Relaxed crystal structures

LiCd2InTe4 (I-42m), relaxed in r2SCAN+rVV10:
{"group": "I-42m", "cell": {"a": 6.475, "c": 12.816}, "sites": [["Li", "2a", 0, 0, 0], ["Cd", "4d", 0, 0.5, 0.25], ["In", "2b", 0, 0, 0.5], ["Te", "8i", 0.2457, 0.2457, 0.1212]]}

CuGaTe2 (I-42d), no spin, relaxed in r2SCAN+rVV10:
{"group": "I-42d", "cell": {"a": 5.999, "c": 11.956}, "sites": [["Cu", "4a", 0, 0, 0], ["Ga", "4b", 0, 0, 0.5], ["Te", "8d", 0.2383, 0.25, 0.125]]}

Cd2SnSiP4 (I-4), relaxed in r2SCAN+rVV10:
{"group": "I-4", "cell": {"a": 5.791, "c": 11.005}, "sites": [["Cd", "2a", 0, 0, 0], ["Cd", "2c", 0, 0.5, 0.25], ["Sn", "2b", 0, 0, 0.5], ["Si", "2d", 0, 0.5, 0.75], ["P", "8g", 0.2236, 0.2709, 0.6338]]}

Cd2GeSiP4 (I-4), relaxed in r2SCAN+rVV10:
{"group": "I-4", "cell": {"a": 5.712, "c": 10.604}, "sites": [["Cd", "2a", 0, 0, 0], ["Cd", "2c", 0, 0.5, 0.25], ["Ge", "2b", 0, 0, 0.5], ["Si", "2d", 0, 0.5, 0.75], ["P", "8g", 0.2106, 0.2559, 0.628]]}

CdTe (F-43m), no spin, relaxed in r2SCAN+rVV10:
{"group": "F-43m", "cell": {"a": 6.52}, "sites": [["Cd", "4a", 0, 0, 0], ["Te", "4c", 0.25, 0.25, 0.25]]}
